Relaxed point defects in BeGeAsP (Cc)

Each is one defect in a periodic cell, named by the atoms that it adds and removes. Nearby atoms may have rearranged, and its site needn't be the most stable one. Unless it was free, the lattice is the bulk crystal's, which may come from another functional.

Rh in place of one Ge atom (As12Be12Ge11P12Rh, charge -3), loosely relaxed in r2SCAN:
48
Lattice="3.7375 -7.4854 -5.3055 3.7471 -7.4854 5.305 -7.4846 -7.4854 0.0005" pbc="T T T"
As -0.04 -12.03 -3.977
P 0.157 -8.521 -3.967
As 3.69 -8.332 -3.966
P -3.572 -12.309 -3.822
Ge 2.034 -12.167 -2.696
Ge -1.77 -15.88 -2.626
Be -1.826 -12.256 -2.646
Be 1.905 -8.628 -2.638
Ge -1.764 -8.381 -2.639
Rh 2.026 -4.63 -2.561
As 1.809 -6.754 -1.516
P -5.392 -10.138 -1.409
As -1.894 -17.899 -1.281
As 1.848 -14.167 -1.349
P -1.708 -13.953 -1.297
P 5.756 -13.917 -1.251
As -1.91 -10.414 -1.318
P 2.079 -10.279 -1.313
P -1.728 -6.446 -1.311
Ge -3.729 -14.108 -0.076
Be 0.059 -6.49 -0.068
Ge 0.208 -2.818 -0.083
Be 3.742 -17.703 -0.015
Be 0.032 -13.993 -0.008
Ge 0.136 -10.346 -0.003
Be -3.773 -10.202 -0.01
Ge -3.663 -6.574 0.008
Be 0.017 -21.43 0.081
Ge 0.144 -17.899 0.097
Ge 3.825 -13.984 0.121
Be 3.76 -10.262 0.078
As -0.038 -15.794 1.327
P 0.134 -12.264 1.336
As -3.842 -12.058 1.29
P -3.58 -8.501 1.341
As -0.014 -8.306 1.31
P 0.227 -4.772 1.273
P 3.91 -8.504 1.356
As 3.716 -12.005 1.499
Ge -1.811 -12.094 2.634
Be -1.85 -8.482 2.639
Be -1.854 -15.913 2.676
Be 1.832 -12.22 2.652
Ge 1.998 -8.352 2.691
Be 1.899 -4.749 2.675
As -1.937 -14.105 3.973
As 1.833 -10.386 3.987
P -1.727 -10.167 3.969

Rh in place of one Ge atom (As12Be12Ge11P12Rh, charge -2, atomic moments summing to 0.7 μB), loosely relaxed in r2SCAN:
48
Lattice="3.7375 -7.4854 -5.3055 3.7471 -7.4854 5.305 -7.4846 -7.4854 0.0005" pbc="T T T"
As -0.072 -12.044 -3.984
P 0.14 -8.529 -3.979
As 3.663 -8.33 -3.977
P -3.687 -12.284 -3.845
Be -1.897 -12.26 -2.662
Ge 1.988 -12.171 -2.686
Ge -1.785 -8.385 -2.657
Ge -1.788 -15.875 -2.647
Be 1.879 -8.657 -2.649
Rh 2.015 -4.638 -2.422
As 1.802 -6.812 -1.492
P -5.425 -10.067 -1.406
As -1.921 -17.894 -1.31
P 1.989 -17.65 -1.327
As 1.826 -14.165 -1.34
P -1.734 -13.953 -1.311
P 5.739 -13.927 -1.289
As -1.93 -10.411 -1.336
P 2.056 -10.297 -1.3
P -1.743 -6.452 -1.328
Ge -3.728 -14.113 -0.066
Be 0.024 -6.498 -0.065
Ge 0.169 -2.817 -0.075
Be 3.729 -17.714 -0.019
Be 0.005 -13.982 -0.012
Ge 0.106 -10.345 -0.01
Be -3.778 -10.196 -0.025
Ge -3.672 -6.575 -0.004
Be -0.032 -21.423 0.07
Ge 0.094 -17.876 0.073
Ge 3.824 -14.01 0.08
Be 3.764 -10.271 0.064
As -0.067 -15.787 1.324
P 0.134 -12.256 1.33
As -3.84 -12.058 1.279
P -3.595 -8.499 1.328
P 3.889 -8.508 1.339
As -0.045 -8.309 1.307
P 0.18 -4.772 1.266
As 3.786 -12.032 1.473
Be 1.866 -12.223 2.638
Ge -1.814 -12.078 2.635
Be -1.871 -8.479 2.646
Be -1.89 -15.862 2.668
Ge 1.972 -8.363 2.668
Be 1.874 -4.751 2.651
As -1.966 -14.068 3.985
As 1.82 -10.395 3.972

Rh in place of one Ge atom (As12Be12Ge11P12Rh, atomic moments summing to 0.7 μB), loosely relaxed in r2SCAN:
48
Lattice="3.7375 -7.4854 -5.3055 3.7471 -7.4854 5.305 -7.4846 -7.4854 0.0005" pbc="T T T"
P -3.675 -12.262 -3.954
As -0.084 -12.053 -3.981
P 0.138 -8.54 -3.967
As 3.657 -8.312 -3.968
Be -1.928 -12.25 -2.65
Ge 1.955 -12.142 -2.651
Ge -1.796 -15.857 -2.647
Be 1.861 -8.584 -2.637
Ge -1.792 -8.394 -2.649
Rh 2.033 -4.63 -2.535
As 1.786 -6.727 -1.411
As -1.936 -17.887 -1.336
As 1.811 -14.15 -1.317
P -1.741 -13.941 -1.31
As -1.935 -10.412 -1.327
P 2.044 -10.259 -1.265
P -5.468 -10.143 -1.349
P -1.743 -6.464 -1.321
Be -0.049 -21.46 0.028
Ge 0.074 -17.818 0.018
Be 3.725 -17.723 -0.001
Ge -3.694 -14.075 -0.016
Ge 3.838 -14.075 0.034
Be -0.007 -13.969 0.005
Ge 0.091 -10.344 0.01
Be -3.76 -10.21 0.003
Be 3.787 -10.237 0.048
Ge -3.668 -6.586 0.009
Be -0.028 -6.479 -0.016
Ge 0.105 -2.833 -0.014
As -0.071 -15.785 1.334
P 0.159 -12.259 1.343
As -3.821 -12.045 1.316
P -3.602 -8.503 1.337
P 3.88 -8.502 1.337
As -0.055 -8.312 1.317
P 0.144 -4.77 1.308
As 3.813 -12.074 1.427
Be -1.886 -15.919 2.658
Be 1.879 -12.233 2.676
Ge -1.791 -12.101 2.654
Be -1.883 -8.469 2.662
Ge 1.958 -8.379 2.661
Be 1.863 -4.755 2.652
As -1.953 -14.1 3.998
As 1.814 -10.405 3.977
P -1.73 -10.183 3.985
P 2.004 -6.457 3.99

B in place of one As atom (As11BBe12Ge12P12), loosely relaxed in r2SCAN:
48
Lattice="3.7375 -7.4854 -5.3055 3.7471 -7.4854 5.305 -7.4846 -7.4854 0.0005" pbc="T T T"
As -0.049 -12.057 -3.985
P -3.631 -12.274 -3.935
P 0.176 -8.508 -3.942
As 3.637 -8.255 -3.898
Ge 1.987 -12.137 -2.684
Ge -1.789 -8.39 -2.675
Ge -1.782 -15.848 -2.646
Be -1.906 -12.257 -2.642
Ge 1.914 -4.818 -2.46
Be 1.757 -8.299 -2.41
As -1.932 -17.896 -1.354
B 2.043 -6.627 -1.438
P -1.684 -6.469 -1.351
As 1.825 -14.148 -1.348
P -1.746 -13.943 -1.311
As -1.93 -10.409 -1.345
P -5.494 -10.21 -1.317
P 2.044 -10.201 -1.329
Be 0.101 -6.562 -0.151
Ge -3.837 -14.086 -0.134
Be -0.017 -21.447 0.024
Ge 0.069 -17.833 0.015
Be 3.744 -17.698 0.016
Ge 3.838 -14.073 0.027
Be -0.018 -13.981 -0.008
Ge 0.102 -10.371 -0.014
Be -3.777 -10.243 0.005
Be 3.753 -10.242 0.019
Ge -3.632 -6.59 0.003
Ge 0.067 -2.816 0.036
P 0.207 -4.823 1.235
As -0.074 -15.801 1.318
P 0.15 -12.277 1.333
As -3.804 -12.082 1.293
P -3.575 -8.521 1.314
P 3.881 -8.486 1.288
As -0.005 -8.317 1.262
As 3.726 -12.064 1.361
Be -1.894 -15.996 2.639
Be 1.883 -12.238 2.639
Ge -1.791 -12.144 2.641
Be -1.863 -8.49 2.641
Ge 1.988 -8.383 2.645
Be 1.878 -4.762 2.633
As -1.916 -14.166 3.983
As 1.812 -10.407 3.969
P -1.721 -10.217 3.99
P 2.016 -6.461 3.987

B in place of one As atom (As11BBe12Ge12P12, charge -1, atomic moments summing to 0.6 μB), loosely relaxed in r2SCAN:
48
Lattice="3.7375 -7.4854 -5.3055 3.7471 -7.4854 5.305 -7.4846 -7.4854 0.0005" pbc="T T T"
As -0.047 -12.057 -3.987
P -3.631 -12.271 -3.942
P 0.172 -8.494 -3.943
As 3.626 -8.272 -3.901
Ge -1.783 -15.844 -2.652
Be -1.885 -12.257 -2.657
Ge 2.002 -12.124 -2.686
Ge -1.787 -8.385 -2.674
Ge 1.941 -4.83 -2.469
Be 1.776 -8.275 -2.414
As -1.934 -17.887 -1.35
B 1.946 -6.585 -1.367
As 1.818 -14.136 -1.345
P -1.771 -13.942 -1.306
As -1.929 -10.406 -1.35
P -5.491 -10.211 -1.328
P 2.032 -10.182 -1.32
P -1.672 -6.473 -1.342
Ge -3.859 -14.074 -0.152
Be 0.208 -6.582 -0.216
Be 0.002 -21.462 0.022
Ge 0.075 -17.838 0.014
Be 3.751 -17.699 0.016
Ge 3.841 -14.065 0.017
Be -0.026 -13.977 -0.012
Ge 0.103 -10.36 -0.007
Be -3.764 -10.236 -0.002
Be 3.752 -10.239 0.025
Ge -3.611 -6.592 -0.007
Ge 0.086 -2.814 0.025
P 0.196 -4.815 1.237
As -0.073 -15.8 1.311
P 0.153 -12.271 1.333
As -3.812 -12.076 1.292
P -3.584 -8.514 1.321
P 3.874 -8.468 1.285
As -0.024 -8.304 1.268
As 3.736 -12.061 1.362
Be -1.89 -15.99 2.633
Be 1.895 -12.245 2.641
Ge -1.79 -12.137 2.633
Be -1.852 -8.486 2.637
Ge 1.98 -8.388 2.641
Be 1.876 -4.755 2.632
As -1.907 -14.155 3.974
As 1.816 -10.404 3.971
P -1.724 -10.209 3.987
P 2.024 -6.46 3.983

B in place of one As atom (As31BBe32Ge32P32, charge -2), relaxed in r2SCAN:
128
Lattice="-14.9692 0 0.001 0 -14.9707 0 -7.4749 -7.4854 10.6111" pbc="T T T"
Ge -11.128 -14.074 0.001
Ge -3.646 -14.062 0.034
Be -14.956 -13.956 0.027
Be -7.472 -13.957 0.002
Ge -14.871 -10.375 0.037
Be -11.221 -10.22 0
Be -3.728 -10.243 0.023
Ge -3.65 -6.593 0.001
Be -14.962 -6.475 0.006
Ge -14.867 -2.822 0.019
Be -11.216 -2.725 0
Be -3.723 -2.71 0.02
As -7.527 -15.793 1.322
P -7.322 -12.254 1.344
As -11.285 -12.053 1.321
P -11.079 -8.51 1.338
P -3.586 -8.516 1.339
As -15.023 -8.32 1.315
As -7.531 -8.313 1.318
P -14.825 -4.763 1.339
P -7.33 -4.766 1.335
As -11.281 -4.57 1.315
As -3.785 -4.565 1.319
P -11.076 -1.024 1.34
As -15.054 -15.783 1.359
P -14.861 -12.279 1.384
As -3.732 -12.063 1.37
P -3.549 -1.009 1.37
Ge -5.49 -15.85 2.648
Be -5.574 -12.228 2.648
Ge -9.255 -12.131 2.648
Be -9.342 -15.954 2.654
Ge -13.008 -15.835 2.655
Be -13.102 -12.25 2.653
Be -16.824 -8.512 2.666
Be -9.343 -8.479 2.654
Ge -13.004 -8.393 2.66
Ge -5.507 -8.395 2.659
Be -13.092 -4.729 2.658
Be -5.597 -4.725 2.657
Ge -16.737 -4.604 2.676
Ge -9.255 -4.635 2.651
Be -16.854 -15.709 2.837
Ge -16.756 -12.409 2.855
P -9.201 -17.68 3.982
P -16.69 -17.621 3.975
B -16.862 -14.119 3.978
As -9.409 -14.139 3.99
P -13.007 -13.946 4.01
P -5.396 -13.941 3.984
As -13.166 -10.412 3.984
As -5.649 -10.407 3.992
P -16.688 -10.262 3.952
P -9.199 -10.202 3.979
As -16.891 -6.656 3.973
As -9.409 -6.655 3.982
P -12.949 -6.456 3.981
P -5.456 -6.456 3.977
As -13.161 -2.901 3.973
As -5.653 -2.902 3.98
Ge -15.148 -14.094 5.105
Be -18.445 -13.986 5.126
Ge -18.591 -17.797 5.316
Ge -11.134 -17.814 5.302
Be -14.969 -17.677 5.312
Be -7.462 -17.699 5.304
Ge -7.344 -14.074 5.284
Be -11.25 -13.954 5.296
Ge -18.57 -10.346 5.309
Ge -11.131 -10.342 5.298
Be -14.988 -10.232 5.313
Be -7.464 -10.223 5.306
Ge -14.872 -6.591 5.314
Ge -7.377 -6.59 5.308
Be -18.691 -6.475 5.308
Be -11.219 -6.474 5.31
As -15.016 -19.528 6.617
As -7.527 -19.537 6.626
P -7.324 -15.991 6.64
P -14.832 -15.941 6.596
As -18.747 -15.753 6.591
As -11.279 -15.792 6.622
P -18.527 -12.292 6.603
P -11.076 -12.255 6.646
As -15.028 -12.101 6.57
As -7.521 -12.062 6.623
P -14.811 -8.517 6.642
P -7.329 -8.514 6.645
As -18.757 -8.316 6.62
As -11.271 -8.317 6.621
P -18.553 -4.764 6.64
P -11.072 -4.766 6.645
Be -20.547 -15.956 7.946
Be -13.113 -15.952 7.937
Ge -16.731 -15.873 7.93
Be -16.808 -12.212 7.936
Ge -20.444 -12.13 7.934
Ge -13.029 -12.125 7.93
Be -16.823 -19.701 7.962
Be -9.339 -19.706 7.968
Ge -20.469 -19.611 7.967
Ge -12.998 -19.609 7.964
Ge -9.251 -15.876 7.957
Be -9.339 -12.221 7.957
Be -20.559 -8.477 7.962
Be -13.082 -8.475 7.964
Ge -16.734 -8.38 7.958
Ge -9.252 -8.379 7.97
P -16.678 -21.423 9.287
P -9.2 -21.424 9.299
As -16.892 -17.876 9.285
As -9.397 -17.888 9.298
P -20.431 -17.679 9.288
P -12.936 -17.676 9.285
As -20.632 -14.137 9.282
As -13.15 -14.136 9.277
P -16.678 -13.943 9.271
P -9.198 -13.945 9.285
As -16.889 -10.4 9.285
As -9.398 -10.403 9.291
P -20.42 -10.203 9.282
P -12.931 -10.201 9.286
As -20.636 -6.661 9.29
As -13.137 -6.657 9.292
Ge -14.861 -17.824 10.608
Ge -18.598 -14.078 10.601
Be -14.954 -13.96 10.606
Ge -14.857 -10.325 10.607

Mn in place of one Ge atom (As12Be12Ge11MnP12, charge +3, atomic moments summing to 2.3 μB), loosely relaxed in r2SCAN:
48
Lattice="3.7375 -7.4854 -5.3055 3.7471 -7.4854 5.305 -7.4846 -7.4854 0.0005" pbc="T T T"
P -3.578 -12.262 -4.034
As -0.049 -12.045 -3.988
P 0.154 -8.535 -3.973
As 3.677 -8.309 -3.98
Ge -1.798 -15.85 -2.652
Be -1.905 -12.247 -2.653
Be 1.848 -8.527 -2.659
Ge -1.79 -8.38 -2.652
Ge 1.941 -12.118 -2.633
Mn 2.117 -4.604 -2.632
As -1.903 -17.902 -1.365
As 1.812 -6.61 -1.381
As 1.855 -14.157 -1.325
P -1.708 -13.933 -1.329
As -1.92 -10.428 -1.336
P -5.514 -10.21 -1.343
P 2.054 -10.207 -1.287
P -1.729 -6.468 -1.324
Be -0.027 -21.489 -0.022
Ge 0.101 -17.81 -0.027
Be 3.736 -17.708 -0.008
Ge 3.856 -14.071 0.029
Ge -3.673 -14.049 -0.008
Be -0.031 -13.964 0.003
Ge 0.077 -10.338 0.016
Be -3.783 -10.189 -0.001
Be 3.747 -10.218 0.03
Ge -3.653 -6.583 0.01
Be -0.052 -6.488 -0.002
Ge 0.06 -2.851 0.005
As -0.041 -15.794 1.306
P 0.194 -12.273 1.311
As -3.767 -12.024 1.32
P -3.591 -8.51 1.327
P 3.891 -8.496 1.303
As -0.046 -8.31 1.314
P 0.152 -4.788 1.311
As 3.84 -12.062 1.411
Be -1.89 -15.97 2.616
Ge 1.953 -8.394 2.649
Be 1.856 -12.239 2.673
Ge -1.765 -12.126 2.662
Be -1.89 -8.49 2.658
Be 1.813 -4.765 2.661
As -1.908 -14.157 3.975
As 1.817 -10.42 3.962
P -1.686 -10.205 3.968
P 2.05 -6.473 3.958

Mn in place of one Ge atom (As12Be12Ge11MnP12, charge +1, atomic moments summing to 2.3 μB), loosely relaxed in r2SCAN:
48
Lattice="3.7375 -7.4854 -5.3055 3.7471 -7.4854 5.305 -7.4846 -7.4854 0.0005" pbc="T T T"
P -3.587 -12.238 -4.012
As -0.048 -12.055 -3.992
P 0.149 -8.528 -3.976
As 3.675 -8.312 -3.983
Ge -1.786 -15.859 -2.66
Be -1.88 -12.249 -2.654
Be 1.863 -8.538 -2.653
Ge -1.779 -8.392 -2.654
Ge 1.969 -12.125 -2.646
Mn 2.081 -4.638 -2.639
P -5.506 -10.233 -1.369
As 1.8 -6.642 -1.383
As -1.93 -17.887 -1.35
As 1.825 -14.142 -1.319
P -1.72 -13.943 -1.323
As -1.919 -10.414 -1.343
P 2.039 -10.226 -1.276
P -1.73 -6.464 -1.328
Be -0.023 -21.481 -0.008
Ge 0.088 -17.794 -0.02
Be 3.733 -17.719 -0.001
Ge -3.662 -14.053 -0.017
Ge 3.854 -14.073 0.023
Be 0.005 -13.965 -0.002
Ge 0.092 -10.337 0.007
Be -3.74 -10.234 -0.014
Be 3.78 -10.219 0.024
Ge -3.654 -6.593 0.005
Be -0.035 -6.48 -0.005
Ge 0.077 -2.856 -0.006
As -0.049 -15.785 1.32
P 0.161 -12.259 1.33
As -3.803 -12.044 1.322
P -3.598 -8.519 1.318
P 3.882 -8.494 1.316
As -0.047 -8.314 1.314
P 0.151 -4.777 1.317
As 3.799 -12.066 1.426
Be -1.87 -15.964 2.617
Ge -1.778 -12.116 2.647
Be -1.873 -8.468 2.65
Be 1.875 -4.753 2.647
Be 1.857 -12.233 2.673
Ge 1.963 -8.37 2.651
As -1.924 -14.14 3.979
As 1.814 -10.402 3.962
P -1.704 -10.197 3.971
P 2.019 -6.452 3.982

Mn in place of one Ge atom (As12Be12Ge11MnP12, charge -1, atomic moments summing to 3.7 μB), loosely relaxed in r2SCAN:
48
Lattice="3.7375 -7.4854 -5.3055 3.7471 -7.4854 5.305 -7.4846 -7.4854 0.0005" pbc="T T T"
P -3.534 -12.28 -3.964
As -0.031 -12.048 -3.99
P 0.143 -8.52 -3.983
As 3.668 -8.321 -3.975
Be -1.835 -12.251 -2.662
Ge 1.989 -12.145 -2.663
Ge -1.777 -8.383 -2.655
Ge -1.783 -15.874 -2.646
Be 1.863 -8.551 -2.64
Mn 2.009 -4.617 -2.646
As 1.832 -6.708 -1.406
As -1.928 -17.898 -1.318
As 1.82 -14.157 -1.343
P -1.722 -13.953 -1.314
P 5.755 -13.935 -1.299
As -1.928 -10.407 -1.34
P 2.029 -10.239 -1.314
P -5.452 -10.149 -1.331
P -1.73 -6.45 -1.334
Be 0.012 -21.459 0.019
Ge 0.103 -17.846 0.029
Be 3.743 -17.713 -0.01
Ge -3.681 -14.091 -0.025
Be 0.007 -13.983 -0.005
Ge 3.821 -14.042 0.034
Ge 0.095 -10.337 -0.009
Be -3.758 -10.2 -0.001
Be 3.734 -10.249 0.03
Ge -3.653 -6.585 -0.003
Be 0.011 -6.478 -0.038
Ge 0.133 -2.828 -0.03
As -0.056 -15.797 1.322
P 0.122 -12.255 1.324
As -3.823 -12.051 1.302
P -3.586 -8.501 1.335
P 3.897 -8.514 1.335
As -0.041 -8.308 1.308
P 0.17 -4.769 1.299
As 3.675 -12.063 1.377
Be 1.83 -12.226 2.632
Ge -1.802 -12.103 2.64
Be -1.865 -8.476 2.647
Be -1.866 -15.944 2.663
Ge 1.973 -8.366 2.661
Be 1.88 -4.757 2.653
As -1.922 -14.119 3.959
As 1.824 -10.398 3.965
P -1.721 -10.187 3.974

Mn in place of one Ge atom (As12Be12Ge11MnP12, charge -3, atomic moments summing to 3.9 μB), loosely relaxed in r2SCAN:
48
Lattice="3.7375 -7.4854 -5.3055 3.7471 -7.4854 5.305 -7.4846 -7.4854 0.0005" pbc="T T T"
P -3.525 -12.282 -4.053
As -0.049 -12.033 -3.983
P 0.145 -8.509 -3.987
As 3.647 -8.268 -3.964
Be -1.867 -12.257 -2.687
Ge 1.983 -12.125 -2.655
Mn 2.053 -4.589 -2.665
Ge -1.793 -15.866 -2.639
Be 1.853 -8.48 -2.62
Ge -1.785 -8.386 -2.648
As 1.807 -14.165 -1.36
As -1.934 -17.908 -1.328
P -1.742 -13.931 -1.307
As -1.952 -10.431 -1.347
P -5.46 -10.161 -1.269
P 2.017 -10.187 -1.33
As 1.795 -6.663 -1.338
P -1.722 -6.447 -1.314
Be 0.041 -21.461 -0.027
Ge 0.141 -17.857 -0.01
Be 3.758 -17.704 -0.01
Ge -3.707 -14.105 0.001
Be -0.004 -13.992 -0.011
Ge 3.816 -14.02 0.027
Ge 0.09 -10.337 -0.002
Be 3.71 -10.26 0.015
Be -3.761 -10.203 0.02
Ge -3.653 -6.587 0.004
Be 0.02 -6.509 -0.004
Ge 0.135 -2.81 0.018
As -0.06 -15.81 1.303
P 0.14 -12.277 1.319
As -3.817 -12.044 1.316
P -3.583 -8.509 1.34
P 3.905 -8.546 1.341
As -0.07 -8.308 1.319
P 0.167 -4.781 1.316
As 3.676 -12.036 1.351
Be 1.865 -12.239 2.629
Ge -1.782 -12.114 2.644
Be -1.858 -8.484 2.639
Be -1.849 -16.013 2.663
Ge 1.969 -8.389 2.663
Be 1.882 -4.76 2.655
As -1.906 -14.164 3.92
As 1.831 -10.419 3.974
P -1.686 -10.167 3.951
P 2.025 -6.449 3.997

Mn in place of one Ge atom (As12Be12Ge11MnP12, charge -2, atomic moments summing to 4.3 μB), loosely relaxed in r2SCAN:
48
Lattice="3.7375 -7.4854 -5.3055 3.7471 -7.4854 5.305 -7.4846 -7.4854 0.0005" pbc="T T T"
P -3.53 -12.272 -4.041
As -0.043 -12.05 -3.984
P 0.14 -8.503 -3.984
As 3.65 -8.296 -3.962
Be -1.865 -12.251 -2.683
Ge 1.984 -12.135 -2.662
Ge -1.782 -8.379 -2.653
Mn 2.041 -4.587 -2.656
Ge -1.794 -15.864 -2.646
Be 1.851 -8.496 -2.62
As 1.817 -14.156 -1.351
As -1.925 -17.89 -1.325
P -1.749 -13.944 -1.309
As -1.942 -10.41 -1.34
P 2.013 -10.213 -1.334
P -5.461 -10.142 -1.275
As 1.796 -6.669 -1.347
P -1.72 -6.454 -1.316
Be 0.039 -21.464 -0.017
Ge 0.135 -17.864 -0.01
Be 3.755 -17.71 -0.008
Ge -3.712 -14.11 -0.013
Be -0.002 -13.993 -0.009
Ge 3.817 -14.023 0.027
Ge 0.092 -10.335 -0.008
Be 3.715 -10.261 0.014
Be -3.761 -10.198 0.022
Ge -3.651 -6.587 -0.009
Be 0.027 -6.515 -0.001
Ge 0.137 -2.815 0.003
As -0.053 -15.825 1.303
P 0.135 -12.261 1.318
As -3.812 -12.06 1.31
As 3.675 -12.045 1.347
P -3.59 -8.493 1.348
P 3.904 -8.53 1.34
As -0.061 -8.322 1.332
P 0.164 -4.772 1.316
Be 1.862 -12.235 2.629
Ge -1.785 -12.11 2.638
Be -1.86 -8.485 2.649
Be -1.849 -15.991 2.661
Ge 1.974 -8.382 2.658
Be 1.884 -4.758 2.655
As -1.906 -14.146 3.929
As 1.836 -10.403 3.976
P -1.701 -10.182 3.955
P 2.019 -6.46 3.998

Mn in place of one Ge atom (As12Be12Ge11MnP12, atomic moments summing to 3 μB), loosely relaxed in r2SCAN:
48
Lattice="3.7375 -7.4854 -5.3055 3.7471 -7.4854 5.305 -7.4846 -7.4854 0.0005" pbc="T T T"
P -3.569 -12.232 -3.984
As -0.048 -12.047 -3.99
P 0.142 -8.532 -3.991
As 3.679 -8.322 -3.987
Be -1.866 -12.234 -2.658
Ge 1.974 -12.128 -2.657
Be 1.858 -8.531 -2.661
Ge -1.777 -8.386 -2.657
Mn 2.007 -4.613 -2.653
Ge -1.786 -15.859 -2.65
As 1.798 -6.664 -1.395
As -1.926 -17.888 -1.336
As 1.802 -14.153 -1.35
P -1.733 -13.938 -1.32
As -1.916 -10.403 -1.333
P -5.405 -10.202 -1.312
P 2.04 -10.224 -1.292
P -1.737 -6.459 -1.327
Be -0.031 -21.455 0.022
Ge 0.101 -17.806 -0.005
Be 3.747 -17.726 -0.014
Ge -3.677 -14.063 -0.017
Ge 3.812 -14.083 -0.005
Be -0.001 -13.968 -0.008
Ge 0.101 -10.335 0.003
Be -3.719 -10.201 0.029
Be 3.767 -10.243 0.029
Ge -3.658 -6.59 0.011
Be -0.023 -6.481 -0.013
Ge 0.13 -2.854 -0.028
As -0.051 -15.783 1.321
P 0.144 -12.258 1.326
As -3.812 -12.047 1.325
P -3.583 -8.5 1.343
P 3.892 -8.507 1.329
As -0.041 -8.31 1.314
P 0.157 -4.773 1.31
As 3.721 -12.125 1.36
Be -1.857 -15.974 2.649
Be 1.851 -12.242 2.642
Ge -1.786 -12.116 2.647
Be -1.866 -8.471 2.647
Ge 1.974 -8.375 2.657
Be 1.874 -4.755 2.652
As -1.934 -14.128 3.984
As 1.836 -10.41 3.956
P -1.707 -10.188 3.967
P 2.009 -6.456 3.99

Mn in place of one Ge atom (As12Be12Ge11MnP12, charge +2, atomic moments summing to 1.6 μB), loosely relaxed in r2SCAN:
48
Lattice="3.7375 -7.4854 -5.3055 3.7471 -7.4854 5.305 -7.4846 -7.4854 0.0005" pbc="T T T"
P -3.584 -12.258 -4.02
As -0.055 -12.046 -3.991
P 0.148 -8.528 -3.976
As 3.677 -8.312 -3.98
Ge -1.789 -15.852 -2.657
Be 1.854 -8.533 -2.663
Ge -1.786 -8.385 -2.656
Be -1.893 -12.251 -2.648
Ge 1.949 -12.121 -2.643
Mn 2.1 -4.62 -2.643
As -1.915 -17.893 -1.359
P -5.516 -10.238 -1.356
As 1.815 -6.607 -1.385
As 1.841 -14.143 -1.323
P -1.713 -13.936 -1.322
As -1.917 -10.416 -1.339
P 2.044 -10.211 -1.285
P -1.73 -6.465 -1.326
Be -0.024 -21.491 -0.015
Ge 0.093 -17.807 -0.021
Be 3.734 -17.716 -0.004
Ge 3.856 -14.072 0.025
Ge -3.663 -14.049 -0.008
Be -0.01 -13.972 0.003
Ge 0.086 -10.338 0.012
Be -3.761 -10.212 -0.007
Be 3.759 -10.213 0.021
Ge -3.652 -6.587 0.008
Be -0.046 -6.486 -0.003
Ge 0.063 -2.854 0.002
As -0.05 -15.791 1.315
P 0.181 -12.266 1.319
As -3.784 -12.029 1.329
P -3.593 -8.512 1.322
P 3.885 -8.492 1.31
As -0.047 -8.309 1.314
P 0.152 -4.78 1.313
As 3.835 -12.06 1.419
Be -1.878 -15.976 2.615
Ge 1.959 -8.385 2.649
Be 1.854 -12.235 2.676
Ge -1.767 -12.125 2.658
Be -1.879 -8.481 2.652
Be 1.842 -4.764 2.653
As -1.916 -14.151 3.978
As 1.813 -10.409 3.962
P -1.699 -10.202 3.973
P 2.034 -6.464 3.969

Ni in place of one Ge atom (As12Be12Ge11NiP12, charge -2, atomic moments summing to 1.5 μB), relaxed in r2SCAN:
48
Lattice="3.7375 -7.4854 -5.3055 3.7471 -7.4854 5.305 -7.4846 -7.4854 0.0005" pbc="T T T"
As -0.066 -12.05 -3.986
P 0.144 -8.514 -3.988
As 3.677 -8.321 -3.982
P -3.67 -12.255 -3.893
Be -1.901 -12.243 -2.676
Ge 1.977 -12.116 -2.669
Ge -1.777 -8.382 -2.654
Ni 1.935 -4.549 -2.683
Ge -1.785 -15.862 -2.64
Be 1.862 -8.468 -2.635
As 1.814 -6.542 -1.467
As 1.805 -14.153 -1.368
As -1.923 -17.89 -1.32
P -1.745 -13.939 -1.308
As -1.926 -10.407 -1.332
P -5.383 -10.269 -1.345
P 2.028 -10.195 -1.321
P -1.72 -6.452 -1.321
Be -0.002 -21.424 0.05
Ge 0.106 -17.882 0.043
Be 3.755 -17.72 -0.013
Ge -3.725 -14.091 -0.037
Be 0 -13.984 -0.013
Ge 3.808 -14.045 0.012
Ge 0.105 -10.331 -0.001
Be 3.736 -10.274 0.034
Be -3.748 -10.205 0.021
Ge -3.651 -6.589 -0.002
Be 0.045 -6.49 -0.042
Ge 0.188 -2.842 -0.042
As -0.053 -15.808 1.311
P 0.149 -12.261 1.322
As -3.806 -12.061 1.314
P -3.585 -8.5 1.344
P 3.903 -8.523 1.333
As -0.042 -8.303 1.314
P 0.167 -4.773 1.308
As 3.731 -12.1 1.363
Be 1.879 -12.237 2.624
Ge -1.782 -12.128 2.646
Be -1.861 -8.492 2.645
Be -1.844 -16.02 2.675
Ge 1.985 -8.381 2.66
Be 1.883 -4.757 2.658
As -1.932 -14.151 3.972
As 1.851 -10.408 3.972
P -1.72 -10.198 3.977
P 2.019 -6.458 4.003

Ni in place of one Ge atom (As12Be12Ge11NiP12, atomic moments summing to 1.5 μB), relaxed in r2SCAN:
48
Lattice="3.7375 -7.4854 -5.3055 3.7471 -7.4854 5.305 -7.4846 -7.4854 0.0005" pbc="T T T"
As -0.057 -12.05 -3.992
P 0.151 -8.52 -3.985
As 3.686 -8.325 -3.991
P -3.632 -12.276 -3.924
Be -1.896 -12.253 -2.652
Ge 1.971 -12.119 -2.656
Ge -1.775 -8.389 -2.657
Ge -1.778 -15.87 -2.649
Be 1.865 -8.509 -2.649
Ni 2.036 -4.63 -2.646
P -5.458 -10.277 -1.4
As 1.836 -6.613 -1.442
As -1.935 -17.901 -1.329
As 1.824 -14.141 -1.333
P -1.716 -13.952 -1.315
As -1.924 -10.411 -1.339
P 2.039 -10.212 -1.298
P -1.717 -6.45 -1.345
Be -0.023 -21.454 0.029
Ge 0.07 -17.84 0.035
Be 3.731 -17.713 -0.006
Ge -3.679 -14.067 -0.03
Be 0.007 -13.974 -0.001
Ge 3.834 -14.037 0.041
Ge 0.097 -10.335 -0.006
Be -3.77 -10.225 -0.026
Be 3.753 -10.236 0.036
Ge -3.653 -6.583 -0.004
Be -0.003 -6.461 -0.039
Ge 0.126 -2.853 -0.041
As -0.057 -15.795 1.331
P 0.153 -12.257 1.327
As -3.807 -12.048 1.31
P -3.589 -8.515 1.314
P 3.891 -8.507 1.327
As -0.037 -8.307 1.302
P 0.161 -4.773 1.306
As 3.817 -12.055 1.436
Be 1.869 -12.221 2.636
Ge -1.785 -12.118 2.65
Be 1.879 -4.757 2.649
Be -1.878 -15.985 2.657
Be -1.881 -8.467 2.65
Ge 1.969 -8.366 2.658
As -1.93 -14.143 3.979
As 1.826 -10.406 3.96
P -1.724 -10.198 3.984
P 2.015 -6.45 3.998
